Relaxed point defects in BaZn2P2 (I4/mmm)

Each is one defect in a periodic cell, named by the atoms that it adds and removes. Nearby atoms may have rearranged, and its site needn't be the most stable one. Unless it was free, the lattice is the bulk crystal's, which may come from another functional.

Ba in place of one P atom (Ba13P23Zn24, charge +3), loosely relaxed in r2SCAN:
60
Lattice="8.0059 -8.0059 0 10.0074 2.0015 -6.6394 10.0074 2.0015 6.6394" pbc="T T T"
Ba 13.922 -1.944 -6.622
P 15.824 -3.899 -4.951
P 11.96 -0.008 -4.794
Zn 12.544 2.022 -3.918
Zn 9.824 -0.093 -3.772
Zn 17.819 -4.008 -3.705
Zn 16.158 -5.972 -3.553
Zn 15.981 -2.08 -3.27
Zn 7.961 -1.93 -3.287
Zn 17.963 -0.15 -3.278
Zn 6.056 0.026 -3.289
Zn 15.923 1.99 -3.283
Zn 12.128 -5.945 -3.24
Zn 14.078 -4.011 -3.245
Zn 21.996 -3.932 -3.207
Zn 9.992 -3.834 -3.242
Zn 19.992 -2.085 -3.213
Zn 13.981 -0.087 -3.171
Zn 12.011 -1.902 -3.146
P 17.99 1.934 -1.958
P 14.247 -6.019 -1.866
P 10.02 -5.94 -1.937
P 18.002 -2.36 -1.849
P 6.014 -2.011 -1.82
P 14.013 -2.036 -1.76
P 22.016 -2.003 -1.768
P 9.978 -1.591 -1.838
P 13.831 1.997 -1.833
Ba 10.615 1.915 -1.474
Ba 4.029 0.036 -0.277
Ba 7.966 -4.005 -0.064
Ba 19.955 0.014 -0.133
Ba 8.015 -7.999 -0.008
Ba 11.959 -4.06 -0.026
Ba 24.039 -3.997 -0.033
Ba 16.016 0.003 -0.045
Ba 15.855 -3.89 0.218
Ba 7.824 -0.143 0.285
Ba 20.236 -3.717 0.459
Ba 12.222 -0.292 0.46
P 17.987 -6.002 1.69
P 17.839 1.975 1.695
P 9.951 -5.966 1.83
P 13.895 -6.007 1.925
P 9.967 -2.111 1.943
P 18.008 -1.905 1.938
P 14.034 2.034 1.939
P 5.91 -2.049 1.997
P 14.025 -2.046 2.056
P 22.039 -1.866 2.061
Zn 15.993 -6.042 3.233
Zn 18.022 -3.987 3.257
Zn 9.968 -0.019 3.253
Zn 11.976 2.037 3.251
Zn 14.02 -4.043 3.44
Zn 11.967 -2.06 3.418
Zn 16.04 -2.016 3.425
Zn 14.051 0.024 3.397
P 16.094 -4.109 4.725
P 11.942 0.062 4.695

Ba in place of one P atom (Ba13P23Zn24, charge +5), loosely relaxed in r2SCAN:
60
Lattice="8.0059 -8.0059 0 10.0074 2.0015 -6.6394 10.0074 2.0015 6.6394" pbc="T T T"
Ba 14.009 -2.004 -6.632
P 15.968 -3.961 -4.814
P 12.041 -0.03 -4.811
Zn 15.587 -5.996 -3.812
Zn 18.005 -3.58 -3.813
Zn 10.013 -0.411 -3.804
Zn 12.424 1.998 -3.804
Zn 12.141 -5.962 -3.281
Zn 10.038 -3.88 -3.288
Zn 17.973 -0.133 -3.281
Zn 15.889 1.971 -3.286
Zn 21.987 -3.951 -3.21
Zn 7.954 -1.967 -3.21
Zn 20.078 -2.034 -3.202
Zn 6.033 -0.059 -3.205
Zn 14.043 -3.941 -3.14
Zn 12.076 -1.964 -3.143
Zn 15.951 -2.035 -3.138
Zn 13.97 -0.071 -3.14
P 10.074 -5.957 -1.952
P 17.969 1.934 -1.954
P 14.347 -6.021 -1.798
P 18.031 -2.34 -1.798
P 5.998 -2.028 -1.78
P 22.045 -1.996 -1.779
P 10.007 -1.668 -1.804
P 13.678 2.002 -1.803
Ba 17.998 -5.993 -1.676
P 14.019 -2.012 -1.689
Ba 8.045 -4.006 -0.207
Ba 24.018 -4.038 -0.206
Ba 4.014 0.026 -0.205
Ba 19.993 -0.013 -0.204
Ba 11.981 -4.03 0.024
Ba 16.038 0.029 0.025
Ba 15.832 -3.824 0.371
Ba 20.232 -3.788 0.376
Ba 7.802 -0.206 0.373
Ba 12.186 -0.178 0.357
P 18.009 -5.997 1.644
P 10.017 -5.989 1.809
P 17.999 1.994 1.808
P 13.898 -6.024 1.944
P 9.97 -2.103 1.948
P 18.032 -1.886 1.944
P 14.11 2.041 1.945
P 5.906 -2.091 2.04
P 14 -1.99 2.043
P 22.106 -1.903 2.036
Zn 16.005 -6.046 3.23
Zn 18.057 -3.996 3.227
Zn 9.979 -0.001 3.233
Zn 12.013 2.034 3.238
Zn 14.011 -4.019 3.409
Zn 11.981 -2.018 3.407
Zn 16.028 -2.003 3.413
Zn 14.025 0.031 3.404
P 16.105 -4.096 4.699
P 11.937 0.073 4.706
Ba 10.012 2 6.569

Ba in place of one P atom (Ba13P23Zn24, charge +4, atomic moments summing to 0.4 μB), loosely relaxed in r2SCAN:
60
Lattice="8.0059 -8.0059 0 10.0074 2.0015 -6.6394 10.0074 2.0015 6.6394" pbc="T T T"
P 15.855 -3.906 -4.912
P 11.994 -0.016 -4.8
Zn 12.511 2.011 -3.878
Zn 17.868 -3.825 -3.768
Zn 9.908 -0.283 -3.813
Zn 15.96 -5.94 -3.652
Zn 12.147 -5.949 -3.259
Zn 10.008 -3.848 -3.262
Zn 7.947 -1.951 -3.251
Zn 17.96 -0.143 -3.292
Zn 6.054 0.007 -3.254
Zn 15.9 1.981 -3.28
Zn 14.057 -3.979 -3.203
Zn 21.988 -3.943 -3.197
Zn 20.019 -2.07 -3.213
Zn 15.956 -2.049 -3.216
Zn 12.039 -1.927 -3.139
Zn 13.972 -0.081 -3.147
P 17.973 1.928 -1.955
P 10.052 -5.942 -1.944
P 14.309 -6.013 -1.84
P 18.009 -2.368 -1.838
P 6.005 -2.015 -1.805
P 22.026 -2.005 -1.774
P 9.987 -1.625 -1.821
P 13.754 1.997 -1.808
P 14.015 -2.027 -1.725
Ba 10.421 1.935 -1.544
Ba 4.021 0.039 -0.251
Ba 19.972 -0.014 -0.178
Ba 8.001 -4.003 -0.118
Ba 24.028 -4.009 -0.084
Ba 11.968 -4.051 0.006
Ba 16.02 0.011 -0.007
Ba 23.954 0.035 -0.004
Ba 15.843 -3.864 0.277
Ba 7.812 -0.163 0.322
Ba 20.243 -3.744 0.425
Ba 12.219 -0.249 0.419
P 18.001 -6 1.682
P 9.963 -5.982 1.825
P 17.91 2.007 1.752
P 13.888 -6.018 1.938
P 9.965 -2.107 1.944
P 18.016 -1.893 1.938
P 14.071 2.038 1.944
P 5.896 -2.062 2.013
P 14.014 -2.027 2.05
P 22.062 -1.877 2.049
Zn 15.994 -6.046 3.24
Zn 18.039 -3.986 3.249
Zn 9.969 -0.015 3.249
Zn 11.998 2.037 3.25
Zn 14.018 -4.039 3.427
Zn 11.972 -2.05 3.408
Zn 16.033 -2.013 3.418
Zn 14.044 0.027 3.397
P 16.1 -4.103 4.716
P 11.942 0.062 4.698
Ba 10.022 2.005 6.589

Zn in place of one P atom (Ba12P23Zn25, charge +1), loosely relaxed in r2SCAN:
60
Lattice="8.0059 -8.0059 0 10.0074 2.0015 -6.6394 10.0074 2.0015 6.6394" pbc="T T T"
Ba 18.002 -5.994 -6.629
P 16.135 -4.126 -4.578
P 11.83 0.182 -4.535
Zn 15.867 -6.199 -3.313
Zn 14.019 -4.025 -3.27
Zn 18.211 -3.862 -3.309
Zn 11.999 -1.966 -3.276
Zn 16.034 -2.009 -3.275
Zn 9.77 -0.148 -3.273
Zn 13.975 0.018 -3.276
Zn 12.158 2.248 -3.279
Zn 10.026 1.986 -2.064
P 9.992 -6.046 -1.926
P 9.985 -2.077 -1.858
P 5.988 -2.038 -1.863
P 14.019 -2.006 -1.866
P 22.054 -1.982 -1.862
P 14.084 2.032 -1.859
P 18.054 2.019 -1.924
P 13.965 -6.057 -1.846
P 18.063 -1.955 -1.846
Ba 8.041 -4.015 0.002
Ba 12.012 -4.018 -0.032
Ba 15.984 -3.963 0.024
Ba 24.03 -4.033 -0.004
Ba 20.102 -3.92 0.006
Ba 7.91 -0.09 0.01
Ba 3.987 -0.023 -0.004
Ba 12.064 -0.047 0.011
Ba 16.029 -0.011 -0.034
Ba 20.026 0.031 -0.005
P 17.997 -5.989 1.737
P 10.088 -5.868 1.816
P 17.885 1.923 1.82
P 14.014 -5.995 1.854
P 5.941 -2.038 1.887
P 10.005 -1.968 1.852
P 14.008 -1.998 1.873
P 18.009 -2.003 1.854
P 22.059 -1.938 1.886
P 13.98 2.005 1.851
Zn 16.022 -6.012 3.259
Zn 12.078 -5.944 3.31
Zn 14.032 -3.997 3.323
Zn 18.021 -4.012 3.26
Zn 22.008 -4.004 3.301
Zn 10.067 -3.914 3.327
Zn 8.006 -1.992 3.302
Zn 12.015 -1.995 3.321
Zn 16.009 -2.022 3.321
Zn 20.015 -2.029 3.296
Zn 17.96 -0.069 3.311
Zn 6.033 0.005 3.297
Zn 10.023 0.026 3.257
Zn 14.005 -0.006 3.323
Zn 15.925 1.939 3.325
Zn 11.983 1.984 3.254
P 16.038 -4.028 4.746
P 12.009 0 4.749
Ba 14.058 -2.034 6.624

Zn in place of one P atom (Ba12P23Zn25, charge +3), loosely relaxed in r2SCAN:
60
Lattice="8.0059 -8.0059 0 10.0074 2.0015 -6.6394 10.0074 2.0015 6.6394" pbc="T T T"
P 16.016 -4.005 -4.717
P 11.993 0.016 -4.727
Zn 15.799 -5.996 -3.462
Zn 18.005 -3.786 -3.462
Zn 10.015 -0.171 -3.441
Zn 12.181 1.996 -3.443
Zn 12.058 -5.992 -3.323
Zn 10.021 -3.969 -3.329
Zn 22.028 -3.989 -3.264
Zn 7.988 -2.008 -3.263
Zn 20.055 -1.984 -3.252
Zn 18.002 -0.051 -3.323
Zn 15.981 1.989 -3.326
Zn 13.994 -3.974 -3.234
Zn 12.043 -1.997 -3.244
Zn 15.984 -1.979 -3.236
Zn 5.986 -0.04 -3.25
Zn 14.009 -0.031 -3.247
Zn 17.995 -5.979 -2.065
P 10.047 -5.982 -1.911
P 17.991 1.958 -1.91
P 14.096 -6.019 -1.816
P 18.029 -2.086 -1.815
P 6.004 -2.028 -1.831
P 14.018 -2.006 -1.798
P 22.045 -2.002 -1.835
P 10.022 -1.91 -1.831
P 13.918 1.986 -1.829
Ba 4.011 -0.037 -0.055
Ba 20.024 0.005 -0.055
Ba 7.998 -3.966 -0.049
Ba 11.984 -4.011 0.022
Ba 24.009 -4.008 -0.047
Ba 16.038 0.015 0.023
Ba 15.934 -3.905 0.141
Ba 20.094 -3.915 0.13
Ba 7.912 -0.106 0.129
Ba 12.095 -0.092 0.129
P 18.004 -5.998 1.764
P 9.976 -6.025 1.919
P 13.957 -6.013 1.898
P 5.958 -2.035 1.921
P 9.992 -2.047 1.897
P 14.009 -1.996 1.921
P 22.055 -1.953 1.921
P 18.022 -1.944 1.9
P 14.056 2.016 1.897
P 18.035 2.033 1.921
Zn 16.003 -6.031 3.278
Zn 14.021 -4.004 3.344
Zn 18.038 -3.994 3.274
Zn 12.008 -2.012 3.342
Zn 16.017 -2.012 3.349
Zn 10.002 0.004 3.271
Zn 14.023 0 3.348
Zn 12.006 2.003 3.269
P 16.058 -4.05 4.738
P 11.984 0.022 4.729
Ba 14.032 -1.995 6.618
Ba 9.994 1.999 6.602

Zn in place of one P atom (Ba12P23Zn25, charge -1), loosely relaxed in r2SCAN:
60
Lattice="8.0059 -8.0059 0 10.0074 2.0015 -6.6394 10.0074 2.0015 6.6394" pbc="T T T"
Ba 18.021 -6.001 -6.541
P 15.914 -3.904 -4.863
P 11.882 0.134 -4.552
Zn 13.998 -4.005 -3.371
Zn 16.021 -1.992 -3.371
Zn 16.092 -5.932 -3.265
Zn 17.951 -4.085 -3.269
Zn 11.984 -1.996 -3.29
Zn 14.013 0.025 -3.287
Zn 9.86 -0.138 -3.143
Zn 12.156 2.15 -3.145
P 9.982 -6.086 -1.912
P 13.996 -5.997 -1.902
P 9.985 -2.186 -1.851
P 6 -2.016 -1.883
P 14.028 -2.016 -1.899
P 18.008 -1.986 -1.899
P 22.03 -2.001 -1.884
P 18.095 2.031 -1.911
Zn 10.131 1.887 -1.839
P 14.196 2.025 -1.848
Ba 7.989 -4.082 0.026
Ba 12.012 -4.021 -0.006
Ba 15.968 -3.961 -0.046
Ba 20.1 -3.97 -0.02
Ba 24.086 -3.975 0.028
Ba 7.984 -0.07 -0.024
Ba 12.067 -0.057 -0.047
Ba 4.01 0.03 -0.002
Ba 16.026 0.003 -0.004
Ba 19.997 -0.01 -0.001
P 14.004 -5.978 1.843
P 17.99 -5.981 1.751
P 17.987 -1.993 1.843
P 9.995 -5.952 1.893
P 5.968 -1.954 1.858
P 10 -1.979 1.862
P 14.006 -1.998 1.864
P 21.969 -1.962 1.858
P 13.991 2.01 1.861
P 17.96 2.021 1.894
Zn 12.054 -5.989 3.312
Zn 16.025 -5.993 3.268
Zn 9.995 -3.99 3.32
Zn 14.025 -3.991 3.309
Zn 18.01 -4.022 3.269
Zn 22.012 -3.996 3.303
Zn 19.987 -2.081 3.301
Zn 8 -1.994 3.305
Zn 12.001 -2.014 3.309
Zn 16.002 -2.017 3.306
Zn 6.084 0.026 3.303
Zn 10.033 0.025 3.263
Zn 14.02 0.006 3.306
Zn 17.993 -0.039 3.312
Zn 11.987 1.972 3.262
Zn 15.996 2.011 3.32
P 16.03 -4.018 4.734
P 12.023 -0.014 4.749
Ba 13.98 -1.98 6.625

Zn in place of one P atom (Ba12P23Zn25, charge +2, atomic moments summing to 0.5 μB), relaxed in r2SCAN:
60
Lattice="8.0059 -8.0059 0 10.0074 2.0015 -6.6394 10.0074 2.0015 6.6394" pbc="T T T"
P 16.079 -4.067 -4.654
P 11.912 0.098 -4.644
Zn 15.849 -6.095 -3.385
Zn 18.106 -3.837 -3.38
Zn 9.895 -0.161 -3.363
Zn 12.167 2.12 -3.368
Zn 14.007 -3.996 -3.267
Zn 12.02 -1.982 -3.268
Zn 16.01 -1.993 -3.264
Zn 13.993 -0.011 -3.27
Zn 10.014 1.996 -2.034
P 10.019 -6.015 -1.926
P 5.995 -2.032 -1.852
P 22.047 -1.99 -1.853
P 14.008 2.006 -1.85
P 18.023 1.991 -1.926
P 14.028 -6.034 -1.841
P 10.006 -2.003 -1.848
P 14.018 -2.007 -1.84
P 18.044 -2.013 -1.837
Ba 8.015 -3.996 -0.028
Ba 11.997 -4.02 -0.009
Ba 24.019 -4.014 -0.031
Ba 20.092 -3.93 0.048
Ba 7.926 -0.089 0.047
Ba 3.987 -0.02 -0.036
Ba 16.034 0.007 -0.009
Ba 20.025 0.026 -0.037
Ba 15.949 -3.927 0.079
Ba 12.088 -0.074 0.072
P 18.001 -5.992 1.741
P 13.982 -6.005 1.87
P 10.033 -5.943 1.861
P 5.951 -2.036 1.894
P 9.996 -2.006 1.867
P 14.009 -1.997 1.892
P 18.015 -1.971 1.87
P 22.054 -1.945 1.894
P 14.02 2.014 1.869
P 17.96 1.976 1.862
Zn 12.047 -5.967 3.342
Zn 16.012 -6.021 3.259
Zn 14.026 -4.001 3.327
Zn 18.029 -4.001 3.26
Zn 22.037 -3.994 3.301
Zn 7.998 -2.017 3.3
Zn 12.011 -2.005 3.323
Zn 16.013 -2.016 3.329
Zn 20.022 -2.001 3.294
Zn 6.001 -0.005 3.295
Zn 10.014 0.016 3.255
Zn 14.015 -0.001 3.327
Zn 17.98 -0.039 3.343
Zn 11.995 1.995 3.253
Zn 10.054 -3.945 3.351
Zn 15.963 1.952 3.351
P 16.048 -4.04 4.734
P 11.999 0.011 4.729
Ba 18.009 -6.004 6.621
Ba 14.041 -2.016 6.625

One Ba vacancy (Ba23P48Zn48, charge -2), relaxed in r2SCAN:
119
Lattice="12.0088 -8.0059 0 4.0029 -4.0029 -13.2787 10.0074 10.0074 6.6394" pbc="T T T"
P 9.987 -6.002 -11.391
P 13.995 -6.011 -11.398
P 13.978 -9.974 -11.339
P 6.025 -1.971 -11.338
Zn 16.011 -10.016 -9.974
Zn 12.004 -6.003 -9.961
Zn 16.01 -6.01 -9.969
Zn 5.996 -3.998 -9.961
Zn 10.001 -3.999 -9.959
Zn 14.013 -4.003 -9.964
Zn 12.006 -1.997 -9.957
Zn 10.01 0.003 -9.953
Zn 14 -7.992 -9.932
Zn 18.022 -7.992 -9.934
Zn 8.009 -6.013 -9.926
Zn 8.007 -1.986 -9.922
P 12 -7.987 -8.485
P 16.017 -7.997 -8.508
P 8.024 -4.003 -8.501
P 12.017 -4 -8.523
P 16.023 -4.002 -8.525
P 20.04 -4.006 -8.528
P 8.031 0.022 -8.487
P 12.019 0.012 -8.52
Ba 10.01 -6 -6.631
Ba 14.014 -5.956 -6.641
Ba 18.01 -5.998 -6.642
Ba 2.007 -2 -6.639
Ba 6.012 -1.988 -6.642
Ba 10.034 -1.991 -6.632
Ba 18.126 -2.002 -6.646
Ba 22.364 -1.997 -6.644
Ba 14.049 -1.893 -6.64
Ba 10.015 2.008 -6.628
Ba 18.007 2.004 -6.636
Ba 14.01 2.343 -6.633
P 12.007 -8.003 -4.759
P 7.986 -3.976 -4.788
P 12.011 -3.982 -4.779
P 16.035 -3.97 -4.798
P 20.031 -4.001 -4.754
P 4.006 0.007 -4.775
P 16.016 0.023 -4.756
P 20.026 0.01 -4.755
P 8 0.008 -4.746
P 12.004 0.02 -4.748
P 11.98 3.985 -4.693
P 16.028 3.987 -4.693
Zn 16.024 -5.984 -3.357
Zn 14.026 -3.994 -3.352
Zn 4.015 -2.013 -3.354
Zn 14.001 -8.007 -3.308
Zn 12.016 -6.008 -3.317
Zn 6.007 -4.005 -3.328
Zn 10.002 -3.995 -3.35
Zn 18.019 -4.003 -3.333
Zn 8.001 -1.999 -3.309
Zn 12.009 -2.001 -3.316
Zn 16.017 -1.993 -3.33
Zn 20.03 -1.999 -3.329
Zn 5.99 0.001 -3.309
Zn 10.005 -0.005 -3.307
Zn 14.013 0.002 -3.321
Zn 18.02 0 -3.328
Zn 22.007 0.015 -3.284
Zn 8.002 2.005 -3.306
Zn 11.997 1.997 -3.286
Zn 16.019 1.997 -3.288
Zn 20.015 2.006 -3.311
Zn 9.998 3.989 -3.282
Zn 14.007 4.01 -3.32
Zn 12.02 6.009 -3.33
P 9.996 -5.983 -1.945
P 14.043 -5.981 -1.944
P 5.996 -2.009 -1.882
P 10.007 -2.022 -1.881
P 14.019 -2.018 -1.889
P 18.022 -2.006 -1.891
P 22.016 -2.004 -1.863
P 5.991 2.004 -1.885
P 14.012 1.984 -1.858
P 18.036 1.979 -1.85
P 14.016 6.004 -1.879
P 9.988 1.975 -1.842
Ba 12.016 -4.338 -0.004
Ba 8.016 -4.004 -0.004
Ba 16.008 -4.005 -0.009
Ba 11.973 -0.107 0.001
Ba 3.66 0.005 0.005
Ba 7.899 0.009 0.006
Ba 15.991 -0.006 -0.007
Ba 20.008 -0.004 0.004
Ba 8.01 3.997 0.004
Ba 12.014 3.962 0.004
Ba 16.011 4.002 -0.006
P 17.992 -2.019 1.849
P 14.023 5.989 1.847
P 14.004 -2.009 1.88
P 5.983 2.008 1.89
P 10 2.005 1.887
P 14.006 2.001 1.884
P 17.999 2.006 1.864
P 10.006 5.999 1.869
Zn 16.013 -2.002 3.314
Zn 14.017 -0.002 3.318
Zn 18.016 -0.012 3.284
Zn 12.01 2.004 3.325
Zn 16.022 2.001 3.32
Zn 20.028 2 3.323
Zn 10.012 4.011 3.33
Zn 14.018 4.004 3.322
Zn 18.014 4.015 3.289
Zn 8.001 5.995 3.295
Zn 12.021 5.994 3.294
Zn 10.011 8.017 3.335
P 19.998 -0.026 4.7
P 12.045 7.976 4.701
P 12.027 4.013 4.759
P 16.035 4.005 4.752

One Zn vacancy (Ba24P48Zn47, charge -2), relaxed in r2SCAN:
119
Lattice="12.0088 -8.0059 0 4.0029 -4.0029 -13.2787 10.0074 10.0074 6.6394" pbc="T T T"
Ba 4.007 -3.971 -13.178
P 13.922 -10.003 -11.443
P 10.001 -6.002 -11.388
P 14.017 -6.001 -11.38
P 6.086 -1.999 -11.445
Zn 17.876 -8.152 -9.962
Zn 14.145 -8.15 -9.958
Zn 7.969 -5.973 -9.962
Zn 12.045 -6.039 -9.96
Zn 10.025 -4.005 -9.96
Zn 14.027 -3.998 -9.967
Zn 5.87 -3.862 -9.967
Zn 8.03 -2.011 -10.022
Zn 12.043 -2 -9.959
Zn 10.015 -0.003 -9.956
Zn 16.009 -5.991 -9.905
P 12.012 -8.022 -8.544
P 16.016 -7.935 -8.485
P 8.019 -3.996 -8.546
P 12.031 -4.01 -8.525
P 20.02 -4.009 -8.524
P 16.022 -3.938 -8.517
P 8.016 -0.021 -8.543
P 12.029 0.001 -8.517
Ba 14.044 -10.013 -6.741
Ba 10.011 -6 -6.662
Ba 14.027 -6.009 -6.671
Ba 17.996 -6.01 -6.673
Ba 5.966 -2.007 -6.749
Ba 9.988 -2.005 -6.661
Ba 14.005 -1.998 -6.638
Ba 18.011 -1.998 -6.64
Ba 22.029 -1.991 -6.608
Ba 10.004 2.004 -6.638
Ba 14.007 2.024 -6.617
Ba 18.002 2.019 -6.633
P 12.008 -8.007 -4.774
P 7.999 -3.999 -4.768
P 12.001 -3.996 -4.77
P 16.007 -4.002 -4.759
P 20.014 -3.996 -4.752
P 4 -0.001 -4.754
P 7.994 0.004 -4.763
P 11.988 -0.007 -4.758
P 15.977 -0.005 -4.756
P 19.934 0.007 -4.761
P 12.017 4.007 -4.734
P 15.992 4.005 -4.735
Zn 21.99 0.005 -3.383
Zn 14.009 -8.01 -3.325
Zn 12.014 -6.007 -3.335
Zn 16.011 -6.007 -3.318
Zn 6.009 -4.001 -3.325
Zn 10.009 -4.008 -3.327
Zn 14.004 -4.016 -3.319
Zn 18.013 -4.007 -3.323
Zn 4.003 -1.995 -3.31
Zn 8.005 -2.003 -3.325
Zn 12.004 -2.01 -3.313
Zn 16.003 -2.007 -3.312
Zn 20.011 -1.994 -3.314
Zn 6.004 -0.005 -3.325
Zn 10.001 -0.005 -3.319
Zn 13.993 -0.034 -3.312
Zn 17.981 -0.001 -3.313
Zn 8.015 2.007 -3.323
Zn 12.013 1.998 -3.322
Zn 15.996 1.999 -3.316
Zn 20.001 2.006 -3.312
Zn 10.045 4.038 -3.316
Zn 14.008 3.986 -3.258
Zn 12.152 6.156 -3.32
P 10.024 -6.011 -1.896
P 14.009 -6.016 -1.89
P 6.017 -2.006 -1.878
P 10.01 -2.014 -1.881
P 14.009 -2.038 -1.874
P 18.01 -2.01 -1.879
P 22.023 -1.987 -1.905
P 14.009 1.927 -1.87
P 6.013 1.996 -1.883
P 10.013 1.997 -1.883
P 18.004 1.999 -1.879
P 14.02 5.928 -1.845
Ba 8.01 -4.016 0.029
Ba 16.009 -4.018 0.033
Ba 3.999 0.015 0.026
Ba 8.018 -0.012 0.009
Ba 12.012 -0.022 0.02
Ba 16.01 -0.015 0.019
Ba 20.031 -0.002 -0.017
Ba 8.022 4.012 -0.012
Ba 12.032 4.011 -0.036
Ba 16.002 4.013 -0.033
Ba 12.01 -4.036 0.103
P 13.993 -1.998 1.903
P 18.008 -2 1.89
P 6.078 2.007 1.875
P 10.033 2.019 1.88
P 14.022 2.02 1.88
P 18.014 2.001 1.878
P 10.009 6.016 1.878
P 14.007 6.02 1.891
Zn 15.972 -2.038 3.325
Zn 14.009 0.006 3.318
Zn 18.011 -0.002 3.325
Zn 12.026 2.031 3.321
Zn 16.019 2.001 3.317
Zn 20.021 1.998 3.312
Zn 10.019 4.015 3.318
Zn 14.015 4.016 3.323
Zn 18.02 4.004 3.314
Zn 8.01 6.005 3.316
Zn 12.01 6.019 3.324
Zn 10.012 8.014 3.32
P 20.022 -0.001 4.759
P 12.02 4.027 4.766
P 16.027 4 4.758
P 12.008 8.015 4.768
